Relaxed crystal structures

Pd6SnBi2 (I4mm), relaxed in r2SCAN:
{"group": "I4mm", "cell": {"a": 4.043, "c": 21.276}, "sites": [["Pd", "2a", 0, 0, 0], ["Pd", "2a", 0, 0, 0.3065], ["Pd", "4b", 0, 0.5, 0.0921], ["Pd", "4b", 0, 0.5, 0.4072], ["Sn", "2a", 0, 0, 0.4983], ["Bi", "2a", 0, 0, 0.1784], ["Bi", "2a", 0, 0, 0.8124]]}

Ba13Pd2Bi2 (Immm), relaxed in PBE:
{"group": "Immm", "cell": {"a": 11.574, "b": 12.416, "c": 11.458}, "sites": [["Ba", "2a", 0, 0, 0], ["Ba", "8l", 0, 0.2028, 0.2785], ["Ba", "8m", 0.326, 0, 0.1901], ["Ba", "8n", 0.2432, 0.3083, 0], ["Bi", "2c", 0.5, 0.5, 0], ["Bi", "2d", 0.5, 0, 0.5], ["Pd", "4h", 0, 0.379, 0.5]]}

Pd2Pb13Bi2 (I4/mmm), relaxed in r2SCAN:
{"group": "I4/mmm", "cell": {"a": 9.4, "c": 11.265}, "sites": [["Pd", "4e", 0, 0, 0.1255], ["Pb", "8h", 0.1933, 0.1933, 0], ["Pb", "16n", 0, 0.2525, 0.2822], ["Pb", "2b", 0, 0, 0.5], ["Bi", "4c", 0, 0.5, 0]]}

Pd2Pb13Bi2 (I4/m), relaxed in r2SCAN:
{"group": "I4/m", "cell": {"a": 7.523, "c": 18.177}, "sites": [["Pd", "4e", 0, 0, 0.0897], ["Pb", "8h", 0.3031, 0.1199, 0], ["Pb", "16i", 0.1549, 0.3378, 0.1503], ["Pb", "2b", 0, 0, 0.5], ["Bi", "4e", 0, 0, 0.2488]]}

Ba3Pd2Bi12 (I4/mmm), relaxed in PBE:
{"group": "I4/mmm", "cell": {"a": 10.112, "c": 10.891}, "sites": [["Pd", "4e", 0, 0, 0.13], ["Bi", "8h", 0.1883, 0.1883, 0], ["Bi", "16n", 0, 0.2544, 0.2546], ["Ba", "2b", 0, 0, 0.5], ["Ba", "4c", 0, 0.5, 0]]}

PdPb7Bi2 (I4/m), relaxed in r2SCAN:
{"group": "I4/m", "cell": {"a": 10.861, "c": 10.362}, "sites": [["Pd", "4e", 0, 0, 0.1418], ["Pb", "8h", 0.2208, 0.0777, 0], ["Pb", "16i", 0.0991, 0.2029, 0.2904], ["Pb", "4d", 0, 0.5, 0.25], ["Bi", "8h", 0.188, 0.3944, 0]]}

PdPb9 (I4/m), relaxed in r2SCAN:
{"group": "I4/m", "cell": {"a": 11.015, "c": 9.939}, "sites": [["Pd", "4e", 0, 0, 0.1534], ["Pb", "8h", 0.2129, 0.0796, 0], ["Pb", "16i", 0.0996, 0.2046, 0.2979], ["Pb", "4d", 0, 0.5, 0.25], ["Pb", "8h", 0.1705, 0.3867, 0]]}

PdPb5Bi4 (I4/m), relaxed in PBE:
{"group": "I4/m", "cell": {"a": 11.076, "c": 10.292}, "sites": [["Pd", "4e", 0, 0, 0.1399], ["Bi", "8h", 0.2173, 0.0818, 0], ["Pb", "16i", 0.099, 0.2031, 0.2903], ["Pb", "4d", 0, 0.5, 0.25], ["Bi", "8h", 0.1781, 0.3872, 0]]}

PdPb7Bi2 (I-4), relaxed in r2SCAN:
{"group": "I-4", "cell": {"a": 10.785, "c": 10.625}, "sites": [["Pd", "4e", 0, 0, 0.1396], ["Pb", "8g", 0.2238, 0.0768, -0.0025], ["Pb", "8g", 0.0975, 0.2088, 0.275], ["Pb", "8g", 0.092, 0.2238, 0.7236], ["Pb", "2b", 0, 0, 0.5], ["Pb", "2c", 0, 0.5, 0.25], ["Bi", "8g", 0.1984, 0.3899, 1.0065]]}

PdPb5Bi4 (I-4), relaxed in PBE:
{"group": "I-4", "cell": {"a": 10.894, "c": 10.688}, "sites": [["Pd", "4e", 0, 0, 0.136], ["Bi", "8g", 0.2227, 0.0795, 0.9956], ["Pb", "8g", 0.0984, 0.2082, 0.2766], ["Pb", "8g", 0.0927, 0.2246, 0.7254], ["Pb", "2b", 0, 0, 0.5], ["Pb", "2c", 0, 0.5, 0.25], ["Bi", "8g", 0.1924, 0.3869, 0.0067]]}

PdPb5Bi4 (I-4), relaxed in r2SCAN:
{"group": "I-4", "cell": {"a": 10.785, "c": 10.707}, "sites": [["Pd", "4e", 0, 0, 0.1352], ["Bi", "8g", 0.2226, 0.0795, 0.9958], ["Pb", "8g", 0.0965, 0.2073, 0.2755], ["Pb", "8g", 0.0921, 0.2232, 0.7263], ["Pb", "2b", 0, 0, 0.5], ["Pb", "2c", 0, 0.5, 0.25], ["Bi", "8g", 0.1953, 0.3868, 0.0066]]}
